Relaxed point defects in CuLi11Na4Si8Sr8O32 (I-4)

Each is one defect in a periodic cell, named by the atoms that it adds and removes. Nearby atoms may have rearranged, and its site needn't be the most stable one. Unless it was free, the lattice is the bulk crystal's, which may come from another functional.

One O vacancy (CuLi11Na4O31Si8Sr8, charge +2), loosely relaxed in r2SCAN:
63
Lattice="5.2631 5.2631 -6.7147 5.2631 5.2631 6.7147 5.2631 -5.2631 -6.7147" pbc="T T T"
O 8.806 1.025 -10.774
O 11.519 1.689 -9.396
Sr 7.983 0.058 -8.421
Si 10.53 2.614 -8.447
O 9.688 1.588 -7.488
O 11.381 3.642 -7.503
O 6.141 3.771 -7.459
Na 7.747 -2.57 -6.855
Li 5.29 0.074 -6.721
Na 7.901 2.668 -6.695
Na 13.174 2.678 -6.665
Li 10.511 5.245 -6.672
O 8.872 -0.89 -5.973
O 14.168 4.474 -5.981
O 6.841 0.888 -5.882
O 9.084 4.286 -5.731
Sr 10.636 2.481 -5.148
Si 7.873 -0.025 -4.998
Sr 5.245 2.705 -5.024
Si 13.14 5.297 -4.997
Sr 5.178 -2.596 -4.918
Si 8.536 4.68 -4.287
O 6.964 -1.059 -4.08
O 3.528 1.016 -4.078
O 12.261 4.28 -4.053
O 8.802 0.938 -4.033
O 7.033 4.213 -3.943
O 8.957 6.158 -3.811
Li 10.451 -0.016 -3.357
Li 5.27 0.053 -3.443
Li 13.166 2.694 -3.385
Li 7.744 2.401 -3.336
Li 5.321 5.235 -3.314
Li 7.917 7.834 -3.309
Li 10.82 5.388 -3.212
O 9.431 3.654 -3.034
O 11.469 1.785 -2.815
O 4.271 -1.734 -2.687
O 4.26 3.549 -2.668
O 6.168 1.636 -2.64
O 11.603 7.052 -2.556
Si 10.476 2.757 -1.968
Sr 2.664 -0.008 -1.868
Sr 7.778 -0.054 -1.731
Si 5.2 2.595 -1.706
Si 10.536 7.94 -1.684
Sr 7.837 5.319 -1.48
O 11.278 3.848 -1.08
O 9.589 1.774 -0.978
O 4.281 1.587 -0.771
O 6.082 3.607 -0.762
O 9.69 6.939 -0.711
Cu 10.433 0.127 -0.45
Li 5.22 5.188 -0.009
Na 7.857 2.623 0.058
O 6.902 6.062 0.7
O 6.808 0.882 0.811
O 8.969 4.389 0.794
Sr 5.21 2.628 1.695
Si 7.91 5.249 1.704
O 6.973 4.268 2.637
Li 7.863 2.629 3.352
O 4.274 3.559 4.069

One O vacancy (CuLi11Na4O31Si8Sr8, charge +1, atomic moments summing to 0.4 μB), loosely relaxed in r2SCAN:
63
Lattice="5.2631 5.2631 -6.7147 5.2631 5.2631 6.7147 5.2631 -5.2631 -6.7147" pbc="T T T"
O 8.786 1.04 -10.751
Li 7.919 -2.589 -10.097
O 11.516 1.694 -9.378
Sr 7.991 0.01 -8.424
Si 10.531 2.611 -8.42
O 9.692 1.577 -7.465
O 11.399 3.636 -7.487
O 6.131 3.741 -7.509
Cu 5.327 -4.977 -6.787
Na 7.658 -2.671 -6.776
Na 7.892 2.658 -6.725
Li 10.518 5.256 -6.711
Na 13.192 2.68 -6.641
O 8.831 -0.923 -6
O 14.19 4.502 -5.981
O 6.834 0.874 -5.901
O 9.064 4.296 -5.784
Sr 10.639 2.498 -5.159
Si 7.867 -0.034 -5.011
Sr 5.282 2.716 -5.039
Si 13.149 5.303 -4.989
Sr 5.164 -2.563 -4.883
Si 8.53 4.684 -4.332
O 6.961 -1.038 -4.059
O 8.826 0.929 -4.084
O 3.536 1.017 -4.075
O 12.291 4.259 -4.062
O 7.059 4.177 -3.911
O 8.944 6.161 -3.844
Li 5.277 0.056 -3.366
Li 5.356 5.262 -3.412
Li 10.463 -0.006 -3.34
Li 7.82 2.386 -3.263
Li 7.898 7.83 -3.332
Li 13.109 7.898 -3.327
Li 10.814 5.351 -3.212
O 9.479 3.691 -3.139
O 11.464 1.785 -2.835
O 4.301 3.547 -2.706
O 4.251 -1.725 -2.621
O 6.202 1.628 -2.611
O 11.584 7.012 -2.583
Si 10.443 2.758 -2.013
Sr 2.597 0.016 -1.803
Sr 7.88 -0.068 -1.705
Si 5.215 2.6 -1.711
Si 10.533 7.929 -1.71
Sr 7.836 5.304 -1.491
O 9.408 1.833 -1.175
O 11.234 3.863 -1.129
O 4.28 1.605 -0.785
O 6.076 3.616 -0.75
O 9.67 6.929 -0.74
Li 5.214 5.183 0.005
Li 10.539 5.333 -0.031
Na 7.843 2.619 0.088
O 6.902 6.069 0.705
O 6.8 0.872 0.826
O 8.957 4.398 0.788
Sr 5.191 2.618 1.688
Si 7.908 5.255 1.712
O 6.972 4.269 2.64
O 4.274 3.532 4.021

One Si vacancy (CuLi11Na4O32Si7Sr8, charge -4), loosely relaxed in r2SCAN:
63
Lattice="5.2631 5.2631 -6.7147 5.2631 5.2631 6.7147 5.2631 -5.2631 -6.7147" pbc="T T T"
O 8.797 0.971 -10.75
O 11.44 1.692 -9.499
Si 10.54 2.632 -8.48
Sr 7.893 0.047 -8.423
O 11.594 3.599 -7.684
O 6.082 -1.499 -7.628
O 9.717 1.573 -7.525
O 6.202 3.428 -7.381
Na 7.873 -2.557 -6.741
Na 7.951 2.6 -6.401
O 9.296 4.218 -6.262
Cu 5.229 5.192 -6.299
O 8.961 -0.82 -5.943
O 6.826 0.766 -5.949
O 14.11 4.291 -5.911
Sr 10.53 2.705 -5.068
Sr 5.294 -2.653 -5.014
Si 7.899 -0.016 -4.996
Sr 5.256 2.531 -4.986
Si 13.144 5.254 -4.975
O 8.764 1.044 -4.094
O 7.038 -1.026 -4.041
O 12.236 4.276 -4.042
O 3.516 1.003 -3.941
O 6.645 3.934 -3.859
O 9.077 6.568 -3.828
Li 5.273 5.173 -3.491
Li 10.48 5.332 -3.513
Li 2.645 -2.559 -3.302
Li 2.567 2.548 -3.276
Li 7.841 2.604 -3.338
Li 5.136 -0.026 -3.241
O 9.636 3.636 -2.918
O 4.264 -1.701 -2.66
O 11.466 1.697 -2.655
O 11.622 6.998 -2.685
O 6.147 1.553 -2.58
O 4.108 3.473 -2.573
Sr 7.886 5.242 -2.315
Si 10.475 2.719 -1.835
Sr 7.974 0.036 -1.7
Si 5.239 2.636 -1.712
Si 10.567 7.839 -1.74
Sr 2.632 -0.047 -1.177
O 9.34 1.911 -1.007
O 6.124 3.721 -0.866
O 9.662 6.779 -0.883
O 4.441 1.676 -0.647
Li 5.357 0.02 -0.073
Li 10.448 5.243 -0.072
Na 7.931 7.738 -0.079
Li 5.357 5.279 -0.038
Na 7.801 2.81 0.131
O 1.306 1.142 0.421
O 6.923 0.869 0.761
O 9.002 4.447 0.929
O 6.855 6.125 0.899
Sr 5.211 2.595 1.691
Si 7.903 5.269 1.818
O 6.975 4.212 2.659
Li 2.689 2.669 3.376
Li 5.42 5.267 3.418
O 4.406 3.7 4.155

One interstitial O atom (CuLi11Na4O33Si8Sr8, charge -2), loosely relaxed in r2SCAN:
65
Lattice="5.2631 5.2631 -6.7147 5.2631 5.2631 6.7147 5.2631 -5.2631 -6.7147" pbc="T T T"
O 8.796 1.03 -10.762
Li 10.508 0.085 -10.086
Li 7.911 2.614 -9.997
O 11.542 1.726 -9.445
O 7.141 -2.684 -8.726
Si 10.556 2.658 -8.496
Sr 7.765 -0.209 -8.391
O 11.477 3.737 -7.675
O 9.723 1.6 -7.566
O 6.166 3.597 -7.537
O 5.929 -1.498 -7.144
Na 8.009 2.662 -6.769
Na 7.899 -2.587 -6.686
Li 10.507 0.06 -6.728
Na 13.094 2.662 -6.703
Cu 5.324 5.252 -6.71
O 6.82 0.878 -6.093
O 8.953 -0.823 -5.877
O 9.059 4.392 -5.852
O 14.197 4.293 -5.793
Si 7.809 0.062 -5.08
Sr 5.234 -2.549 -5.031
Sr 5.379 2.643 -5.007
Si 13.169 5.293 -4.992
Si 8.013 5.253 -4.939
Sr 10.53 2.574 -4.755
O 8.601 1.185 -4.227
O 6.951 -0.918 -4.08
O 3.525 1.034 -4.055
O 12.189 4.345 -4.09
O 7.087 4.259 -4.012
O 8.908 6.236 -3.969
Li 2.871 2.809 -3.451
Li 7.875 -2.592 -3.375
Li 7.949 2.7 -3.309
Li 10.538 5.23 -3.322
Li 5.35 -0.031 -3.155
O 4.248 -1.683 -2.669
O 4.458 3.628 -2.735
O 11.522 6.918 -2.665
O 10.667 1.121 -2.6
O 6.353 1.748 -2.603
O 9.676 3.563 -2.546
Sr 2.435 0.225 -1.809
Sr 8.236 0.165 -1.798
Si 10.523 7.86 -1.765
Si 5.331 2.682 -1.712
Sr 7.941 5.261 -1.696
Si 10.727 2.563 -1.605
O 4.476 1.652 -0.768
O 9.602 6.91 -0.807
O 6.15 3.722 -0.74
O 9.725 1.727 -0.456
Li 5.34 -0.041 -0.096
Na 7.906 2.7 0.04
Li 10.427 5.327 0.037
O 6.941 0.867 0.703
O 8.839 4.52 0.723
O 1.746 0.902 0.876
O 6.772 6.191 0.874
Sr 5.287 2.531 1.631
Si 7.853 5.305 1.726
O 6.985 4.21 2.608
Li 5.179 4.992 3.077
O 4.294 3.486 3.955

One interstitial O atom (CuLi11Na4O33Si8Sr8, charge -1, atomic moments summing to 1 μB), loosely relaxed in r2SCAN:
65
Lattice="5.2631 5.2631 -6.7147 5.2631 5.2631 6.7147 5.2631 -5.2631 -6.7147" pbc="T T T"
O 8.806 1.044 -10.769
Li 10.527 0.096 -10.059
Li 7.917 2.629 -10.009
O 11.562 1.726 -9.401
O 7.051 -2.738 -8.827
Si 10.564 2.651 -8.458
Sr 7.797 -0.211 -8.407
O 11.456 3.707 -7.573
O 9.71 1.599 -7.539
O 6.089 3.625 -7.487
O 5.947 -1.484 -7.16
Na 7.952 2.66 -6.855
Na 7.887 -2.609 -6.757
Li 10.523 0.057 -6.722
Na 13.153 2.669 -6.68
Li 5.201 0.08 -6.619
O 6.87 0.926 -5.974
O 8.994 4.413 -5.959
O 8.927 -0.859 -5.93
O 14.264 4.434 -5.923
Sr 5.262 -2.522 -4.976
Si 7.879 0.043 -5.039
Sr 5.374 2.686 -5.015
Si 7.978 5.252 -4.986
Si 13.192 5.334 -5.033
Sr 10.528 2.667 -4.944
O 12.259 4.311 -4.165
O 8.808 1.051 -4.146
O 6.989 -0.911 -4.032
O 3.564 1.041 -4.045
O 7.103 4.235 -4.041
O 8.915 6.204 -4.017
Li 2.861 2.792 -3.464
Li 10.584 5.218 -3.35
Li 5.286 0.033 -3.282
Li 8.001 2.64 -3.346
O 4.438 3.64 -2.759
O 6.342 1.762 -2.659
O 4.276 -1.679 -2.647
O 9.703 3.418 -2.603
O 11.542 6.927 -2.631
O 10.687 0.832 -2.113
Sr 8.012 0.106 -1.8
Sr 2.561 0.196 -1.778
Si 5.335 2.7 -1.748
Sr 7.985 5.217 -1.712
Si 10.506 7.849 -1.75
Si 10.715 2.558 -1.545
O 4.483 1.67 -0.801
O 6.153 3.746 -0.787
O 9.622 6.875 -0.789
Cu 10.432 0.081 -0.335
O 9.643 1.83 -0.334
Li 5.315 0.001 -0.091
Na 7.833 2.753 0.134
O 6.901 0.891 0.712
O 1.68 0.89 0.846
O 8.858 4.528 0.761
O 6.788 6.217 0.894
Sr 5.256 2.575 1.642
Si 7.863 5.326 1.747
O 6.977 4.255 2.642
Li 5.15 5.033 3.185
Li 2.629 2.624 3.338
O 4.265 3.456 3.975

One interstitial Sr atom (CuLi11Na4O32Si8Sr9, charge +2), loosely relaxed in r2SCAN:
65
Lattice="5.2631 5.2631 -6.7147 5.2631 5.2631 6.7147 5.2631 -5.2631 -6.7147" pbc="T T T"
O 8.838 1.09 -10.767
O 11.574 1.781 -9.266
Sr 7.91 2.644 -9.233
Sr 7.806 -0.215 -8.297
Si 10.674 2.771 -8.318
O 9.566 1.791 -7.562
O 6.258 3.449 -7.562
O 6.09 -1.683 -7.383
O 11.497 3.669 -7.247
Cu 5.335 5.153 -6.804
Li 10.494 0.094 -6.747
Na 7.904 -2.577 -6.528
Na 7.905 2.624 -6.248
O 8.933 -0.758 -5.988
O 14.171 4.429 -5.879
O 9.015 4.466 -5.866
O 6.768 0.805 -5.846
Sr 5.417 -2.656 -4.977
Si 7.905 0.015 -4.969
Sr 10.553 2.64 -4.958
Sr 5.235 2.661 -4.966
Si 13.166 5.332 -4.971
Si 7.923 5.269 -4.949
O 3.531 0.962 -4.096
O 8.803 1.047 -4.057
O 6.991 4.25 -4.06
O 12.22 4.34 -4.072
O 7.106 -1.064 -4.034
O 8.755 6.301 -3.992
Li 5.359 0.119 -3.407
Li 7.893 2.641 -3.35
Li 13.151 2.652 -3.441
Li 10.424 5.186 -3.392
Li 5.274 5.251 -3.261
Li 7.908 7.888 -3.27
Li 10.536 0.018 -3.227
O 11.571 1.787 -2.682
O 4.199 3.514 -2.698
O 4.63 -1.385 -2.552
O 6.285 1.757 -2.566
O 9.497 3.55 -2.576
O 11.202 6.66 -2.538
Sr 7.91 -0.095 -1.682
Si 10.532 2.61 -1.705
Si 5.241 2.709 -1.707
Sr 7.891 5.357 -1.671
Sr 2.718 0.272 -1.567
Si 10.389 7.75 -1.609
O 9.665 1.511 -0.859
O 6.061 3.843 -0.873
O 4.432 1.729 -0.666
Na 7.851 2.643 -0.7
O 9.558 6.871 -0.535
Li 5.334 0.067 0.076
Li 10.453 5.22 0.09
Na 7.884 7.88 0.285
O 1.674 0.865 0.773
O 6.972 1.107 0.846
O 8.786 4.181 0.842
O 6.806 6.081 0.818
Li 7.9 2.634 1.559
Sr 5.103 2.677 1.733
Si 7.845 5.222 1.728
O 6.931 4.203 2.673
O 4.243 3.483 4.152

One interstitial Si atom (CuLi11Na4O32Si9Sr8, charge +4), loosely relaxed in r2SCAN:
65
Lattice="5.2631 5.2631 -6.7147 5.2631 5.2631 6.7147 5.2631 -5.2631 -6.7147" pbc="T T T"
Cu 10.496 0.047 -12.947
O 8.548 1.417 -10.728
Si 7.906 2.631 -9.519
O 11.417 1.685 -9.314
Si 10.384 2.649 -8.515
Sr 7.792 -0.276 -8.282
O 6.907 3.399 -8.178
O 8.983 1.802 -8.141
O 11.176 3.519 -7.406
O 6.087 -1.662 -7.296
Li 5.262 0.032 -6.605
Li 10.524 5.28 -6.624
Na 7.897 -2.599 -6.467
Na 7.91 2.625 -6.387
O 8.898 -0.732 -5.901
O 6.757 0.868 -5.699
O 9.032 4.415 -5.729
O 14.132 4.484 -5.742
Sr 5.393 -2.568 -5.005
Si 7.885 0.036 -4.859
Si 7.944 5.249 -4.853
Si 13.051 5.424 -4.923
Sr 5.242 2.646 -4.841
Sr 10.544 2.658 -4.816
O 3.57 0.888 -4.016
O 12.182 4.401 -4.01
O 7.053 -1.036 -3.909
O 8.811 1.032 -3.932
O 7.016 4.275 -3.915
O 8.78 6.339 -3.937
Li 5.347 0.094 -3.375
Li 7.893 2.636 -3.358
Li 10.466 5.252 -3.392
Li 10.423 0.156 -3.171
Li 7.919 7.91 -3.23
Li 5.411 5.142 -3.117
O 4.174 -1.635 -2.812
O 11.62 6.891 -2.836
O 4.201 3.493 -2.664
O 11.565 1.801 -2.603
O 6.273 1.731 -2.512
O 9.52 3.578 -2.515
Si 10.706 7.895 -1.816
Si 5.225 2.683 -1.655
Sr 7.903 -0.099 -1.61
Si 10.534 2.63 -1.616
Sr 7.953 5.372 -1.632
Sr 2.707 0.287 -1.549
Na 7.841 2.642 -0.866
O 9.665 1.538 -0.758
O 6.053 3.833 -0.829
O 9.892 7.043 -0.708
O 4.419 1.716 -0.611
Li 5.292 5.184 0.154
Na 7.867 7.85 0.172
O 6.918 1.047 0.727
O 8.829 4.285 0.708
O 1.676 0.789 0.809
O 6.755 5.991 1.065
Li 7.924 2.639 1.327
Sr 5.14 2.677 1.68
Si 7.937 5.132 1.794
O 7.254 3.833 2.705
Li 7.891 7.885 3.308
O 4.444 3.626 4.099

O in place of one Na atom (CuLi11Na3O33Si8Sr8, charge -1), loosely relaxed in r2SCAN:
64
Lattice="5.2631 5.2631 -6.7147 5.2631 5.2631 6.7147 5.2631 -5.2631 -6.7147" pbc="T T T"
O 8.833 1.054 -10.834
Li 10.52 0.089 -10.168
Li 7.912 -2.591 -10.083
O 11.527 1.733 -9.45
Si 10.531 2.642 -8.494
Sr 7.968 -0.14 -8.301
O 11.42 3.674 -7.574
O 9.735 1.588 -7.523
O 6.118 3.697 -7.544
Na 7.929 2.658 -6.918
Na 13.149 2.645 -6.78
Li 10.588 5.2 -6.775
O 8.948 -0.772 -5.975
O 6.898 0.934 -5.929
O 14.13 4.339 -5.866
O 8.962 4.4 -5.916
O 6.834 6 -5.683
Sr 5.407 -2.51 -5.163
Si 7.919 0.039 -5.005
Sr 5.263 2.635 -5.038
Sr 10.552 2.617 -5.015
Si 13.136 5.277 -4.953
Si 8.011 5.134 -4.83
O 6.993 -0.917 -4.03
O 3.507 1.005 -3.989
O 8.868 0.987 -4.042
O 6.991 4.176 -4.019
O 12.245 4.295 -3.976
O 8.874 6.125 -3.885
Li 7.871 -2.646 -3.429
Li 7.915 2.58 -3.404
Li 5.184 0.019 -3.287
Li 10.637 5.267 -3.219
O 6.321 1.737 -2.792
O 9.464 3.528 -2.783
O 11.495 1.786 -2.687
O 4.324 3.538 -2.721
O 4.228 -1.677 -2.633
O 11.602 6.946 -2.578
Sr 7.871 0.037 -1.766
Si 5.343 2.621 -1.807
Si 10.496 2.731 -1.787
Si 10.536 7.883 -1.772
Sr 7.925 5.231 -1.638
Sr 2.601 0.288 -1.533
O 4.599 1.494 -0.908
O 11.242 3.882 -0.928
O 9.629 1.745 -0.767
O 6.166 3.647 -0.823
O 9.663 6.905 -0.79
Cu 10.388 0.019 -0.288
Li 5.312 5.273 0.008
Li 10.541 5.372 -0.023
Na 7.85 2.656 0.282
O 2.3 1.991 0.572
O 6.818 0.811 0.798
O 8.966 4.488 0.796
O 6.885 6.162 0.785
Sr 4.927 2.522 1.44
Si 7.885 5.278 1.747
O 6.93 4.227 2.568
Li 7.87 2.66 3.347
Li 5.284 5.147 3.293
O 4.269 3.495 3.975

O in place of one Na atom (CuLi11Na3O33Si8Sr8, charge -3), loosely relaxed in r2SCAN:
64
Lattice="5.2631 5.2631 -6.7147 5.2631 5.2631 6.7147 5.2631 -5.2631 -6.7147" pbc="T T T"
Cu 10.461 -0.031 -13.152
O 8.761 1.037 -10.941
Li 10.316 0.116 -10.117
O 11.532 1.769 -9.533
Si 10.507 2.609 -8.542
O 6.021 -1.539 -7.672
Sr 8.196 -0.63 -7.666
O 9.753 1.426 -7.695
O 6.169 3.562 -7.63
O 11.319 3.596 -7.517
Na 7.93 2.454 -7.037
Li 5.33 0.029 -6.801
Li 10.464 5.156 -6.705
O 8.87 4.23 -5.985
O 7 0.748 -5.875
O 14.094 4.318 -5.949
O 7.936 -1.782 -5.458
O 9.608 -0.154 -5.463
Sr 5.616 -2.496 -5.249
Sr 10.369 2.372 -5.063
Sr 5.321 2.543 -5.036
Si 7.899 5.149 -5.034
Si 13.063 5.242 -5.019
Si 7.959 -0.149 -4.775
O 12.16 4.189 -4.157
O 6.943 4.223 -4.063
O 8.829 6.107 -4.088
O 3.533 1.007 -3.982
O 6.799 -0.766 -3.661
O 8.624 1.012 -3.693
Li 7.832 -2.505 -3.556
Li 10.367 -0.084 -3.587
Li 13.085 2.671 -3.426
Li 10.659 5.204 -3.374
Li 13.128 7.82 -3.398
Li 7.813 2.612 -3.309
Li 5.173 0.009 -3.228
O 9.459 3.548 -2.795
O 11.453 6.949 -2.841
O 6.191 1.749 -2.709
O 11.414 1.691 -2.744
O 4.259 3.562 -2.735
O 4.142 -1.716 -2.596
Si 5.233 2.638 -1.772
Si 10.431 2.649 -1.827
Sr 7.929 5.258 -1.831
Si 10.521 7.837 -1.848
Sr 2.51 0.108 -1.658
Sr 7.831 0.069 -1.623
O 9.704 6.813 -0.854
O 4.356 1.637 -0.824
O 9.558 1.729 -0.794
O 6.109 3.668 -0.826
Na 7.91 7.91 -0.214
Li 5.567 5.349 -0.029
Na 7.877 2.679 0.353
O 1.65 0.745 0.688
O 6.768 0.803 0.716
O 7.057 6.178 0.7
O 9.084 4.473 0.806
Sr 4.986 2.655 1.552
Si 7.978 5.273 1.708
O 7.018 4.222 2.52
O 4.19 3.506 4.032

O in place of one Li atom (CuLi10Na4O33Si8Sr8, charge +1), loosely relaxed in r2SCAN:
64
Lattice="5.2631 5.2631 -6.7147 5.2631 5.2631 6.7147 5.2631 -5.2631 -6.7147" pbc="T T T"
O 10.173 0.418 -11.15
O 8.811 0.972 -10.969
O 11.75 1.929 -9.217
Sr 8.038 -0.031 -8.382
Si 10.59 2.704 -8.377
O 6.144 -1.596 -7.481
O 9.716 1.64 -7.486
O 5.992 3.7 -7.361
O 11.379 3.768 -7.401
Li 10.539 0.033 -6.686
Na 7.844 2.6 -6.714
Li 10.51 5.282 -6.688
Cu 5.251 5.151 -6.242
O 14.072 4.341 -6.081
O 8.89 -0.819 -5.967
O 8.978 4.36 -6.034
O 6.795 0.886 -5.852
Si 13.009 5.17 -5.107
Sr 5.383 -2.469 -4.972
Si 7.891 0.034 -4.983
Sr 10.515 2.619 -5.016
Si 7.988 5.165 -5.043
Sr 5.246 2.635 -4.765
O 8.812 6.27 -4.162
O 8.841 1.007 -4.052
O 7.141 4.12 -4.144
O 12.229 4.242 -4.06
O 7.038 -0.967 -3.997
O 3.554 0.97 -3.991
Li 2.67 -2.497 -3.335
Li 5.276 0.019 -3.309
Li 7.954 2.579 -3.343
Li 10.481 5.294 -3.136
O 4.322 -1.716 -2.671
O 6.257 1.717 -2.591
O 11.508 1.69 -2.625
O 9.518 3.534 -2.601
O 11.711 7.078 -2.557
O 4.113 3.373 -2.546
Sr 7.923 -0.003 -1.761
Sr 7.69 5.2 -1.833
Sr 2.653 -0.009 -1.713
Si 10.532 2.62 -1.679
Si 10.535 7.893 -1.734
Si 5.214 2.583 -1.637
O 9.648 6.75 -0.994
O 4.405 1.529 -0.685
O 9.682 1.582 -0.71
O 6.056 3.642 -0.712
Na 7.875 7.761 -0.226
Na 2.645 2.619 -0.035
Na 7.914 2.667 -0.011
Li 10.49 5.286 -0.04
O 1.636 0.738 0.673
O 6.819 0.913 0.794
O 8.95 4.401 0.833
O 6.865 6.13 0.827
Sr 5.259 2.701 1.675
Si 7.907 5.266 1.747
O 6.985 4.275 2.692
Li 2.74 2.654 3.369
Li 5.305 5.293 3.356
Li 7.829 7.821 3.394
O 4.352 3.571 4.007

O in place of one Li atom (CuLi10Na4O33Si8Sr8, charge -1), loosely relaxed in r2SCAN:
64
Lattice="5.2631 5.2631 -6.7147 5.2631 5.2631 6.7147 5.2631 -5.2631 -6.7147" pbc="T T T"
O 11.651 1.872 -9.34
Sr 7.988 0.12 -8.548
Si 10.576 2.673 -8.408
O 6.164 -1.519 -7.591
O 9.721 1.618 -7.485
O 6.144 3.581 -7.494
O 11.419 3.672 -7.432
Na 7.93 -2.54 -6.819
Li 5.276 0.004 -6.709
Na 7.917 2.615 -6.652
Li 10.558 5.187 -6.706
O 9.02 4.383 -6.019
O 14.11 4.405 -5.976
O 8.962 -0.843 -5.89
O 6.853 0.885 -5.874
Si 8.016 5.23 -5.051
Si 13.093 5.326 -5.072
Si 7.904 0.013 -4.974
Sr 10.55 2.635 -5.046
Sr 5.284 2.834 -4.957
Sr 5.334 -2.794 -4.911
O 13.857 6.525 -4.275
O 7.193 4.135 -4.176
O 3.527 1.097 -4.055
O 12.218 4.334 -4.078
O 8.878 6.234 -4.067
O 6.997 -0.988 -4.035
O 8.831 1.003 -4.028
Li 5.255 -0.005 -3.528
Li 7.952 2.592 -3.369
Li 13.052 2.645 -3.4
Li 10.526 0.018 -3.337
Li 10.5 5.271 -3.262
O 4.506 4.318 -3.092
O 11.499 1.747 -2.702
O 9.524 3.585 -2.7
O 11.541 7.004 -2.713
O 4.291 -1.684 -2.623
O 6.211 1.709 -2.649
O 3.946 3.213 -2.221
Sr 7.695 5.215 -1.869
Si 10.539 2.705 -1.763
Si 10.517 7.852 -1.757
Sr 2.656 0.029 -1.69
Sr 7.881 -0.006 -1.688
Si 5.306 2.47 -1.542
O 9.641 6.779 -0.901
O 9.65 1.702 -0.803
O 6.136 3.574 -0.701
O 4.444 1.471 -0.618
Cu 10.54 0.027 -0.241
Na 7.932 7.828 -0.067
Li 5.263 5.248 0.005
Na 7.969 2.655 0.215
O 6.802 0.835 0.627
O 6.891 6.082 0.743
O 1.741 0.889 0.752
O 9.038 4.403 0.938
Sr 5.294 2.608 1.726
Si 7.929 5.295 1.741
O 6.982 4.335 2.7
Li 2.694 2.663 3.341
Li 7.899 2.752 3.34
O 4.289 3.555 4.036

O in place of one Li atom (CuLi10Na4O33Si8Sr8, charge -3), loosely relaxed in r2SCAN:
64
Lattice="5.2631 5.2631 -6.7147 5.2631 5.2631 6.7147 5.2631 -5.2631 -6.7147" pbc="T T T"
O 8.681 1.142 -10.875
O 11.629 1.924 -9.389
Sr 8.262 -0.091 -8.657
Si 10.585 2.737 -8.434
O 6.16 3.597 -7.592
O 6.099 -1.559 -7.536
O 9.716 1.698 -7.506
O 11.48 3.69 -7.453
Na 7.92 -2.524 -6.737
Li 10.525 0.018 -6.658
Na 7.845 2.628 -6.667
O 9.082 4.449 -6.2
O 8.876 -0.724 -5.968
O 14.162 4.345 -5.903
O 6.728 0.955 -5.75
Si 8.089 5.216 -5.162
Sr 10.465 2.684 -5.057
Sr 5.295 -2.761 -4.953
Si 7.844 0.052 -4.976
Si 13.139 5.296 -5.049
Sr 5.254 2.922 -4.711
O 7.367 3.985 -4.399
O 3.557 1.057 -4.153
O 12.208 4.309 -4.1
O 8.892 6.181 -4.103
O 6.997 -1.006 -4.047
O 8.795 0.993 -4.007
Li 5.298 0.086 -3.539
Li 12.929 2.556 -3.47
Li 7.895 2.532 -3.359
Li 2.627 -2.521 -3.297
Li 10.461 5.312 -3.103
O 11.367 1.735 -2.765
O 4.329 -1.6 -2.654
O 11.577 6.965 -2.725
O 6.155 1.747 -2.551
O 9.436 3.565 -2.622
O 5.219 4.215 -2.64
O 3.453 2.803 -2.076
Sr 7.389 5.105 -2.042
Si 10.533 7.837 -1.81
Sr 7.868 0.008 -1.708
Sr 2.846 0.31 -1.718
Si 10.497 2.684 -1.743
Si 5.117 2.776 -1.61
O 9.635 6.764 -0.985
O 9.658 1.642 -0.765
O 6.069 3.627 -0.456
O 4.601 1.596 -0.439
Na 7.977 7.785 -0.057
Li 5.397 0.03 -0.034
Na 7.922 2.674 -0.007
Li 10.477 5.303 -0.025
O 6.94 0.841 0.637
O 1.735 0.889 0.761
O 6.825 6.146 0.82
O 8.957 4.364 0.858
Sr 5.33 2.589 1.66
Si 7.898 5.268 1.707
O 6.993 4.322 2.704
Li 2.72 2.624 3.325
Li 5.309 5.245 3.393
O 4.296 3.533 3.976
Cu 5.325 5.245 6.377

O in place of one Li atom (CuLi10Na4O33Si8Sr8, charge -2, atomic moments summing to 0.9 μB), loosely relaxed in r2SCAN:
64
Lattice="5.2631 5.2631 -6.7147 5.2631 5.2631 6.7147 5.2631 -5.2631 -6.7147" pbc="T T T"
O 11.659 1.918 -9.33
Sr 8.171 0.081 -8.657
Si 10.581 2.71 -8.393
O 6.133 -1.497 -7.612
O 6.142 3.569 -7.535
O 9.704 1.695 -7.446
O 11.468 3.675 -7.422
Na 7.907 -2.541 -6.911
Li 10.493 -0.01 -6.709
Li 10.597 5.197 -6.747
Na 7.825 2.602 -6.53
O 9.058 4.394 -6.145
O 14.12 4.395 -5.959
O 8.884 -0.819 -5.942
O 6.737 0.898 -5.738
Sr 10.533 2.663 -5.052
Si 8.073 5.201 -5.133
Si 13.081 5.327 -5.093
Si 7.862 0.005 -4.965
Sr 5.339 -2.808 -4.901
Sr 5.185 3.013 -4.646
O 7.327 3.997 -4.342
O 13.839 6.53 -4.297
O 3.503 1.079 -4.071
O 12.248 4.318 -4.087
O 8.883 6.179 -4.09
O 7.011 -1.02 -4.002
O 8.835 0.967 -4.029
Li 5.269 0.037 -3.635
Li 7.949 2.52 -3.382
Li 13.01 2.6 -3.362
Li 10.44 5.303 -3.059
O 5.135 4.819 -2.901
O 11.457 1.733 -2.7
O 9.467 3.542 -2.672
O 11.578 6.994 -2.736
O 4.31 -1.661 -2.634
O 6.214 1.762 -2.569
O 3.867 3.128 -2.264
Sr 7.481 5.122 -1.995
Si 10.53 7.828 -1.794
Sr 2.702 0.049 -1.706
Sr 7.88 -0.011 -1.699
Si 10.516 2.696 -1.748
Si 5.19 2.512 -1.514
O 9.629 6.718 -1.021
O 9.667 1.683 -0.757
O 6.057 3.548 -0.59
O 4.452 1.455 -0.525
Na 7.986 7.776 -0.085
Li 10.505 5.297 -0.004
Na 7.947 2.662 0.165
O 6.82 0.823 0.595
O 1.748 0.874 0.747
O 6.864 6.081 0.752
O 9.023 4.376 0.955
Sr 5.274 2.579 1.695
Si 7.907 5.278 1.732
O 6.963 4.325 2.697
Li 7.884 2.758 3.335
Li 2.72 2.63 3.354
Li 5.269 5.26 3.364
O 4.302 3.539 4.001
Cu 5.293 5.251 6.43
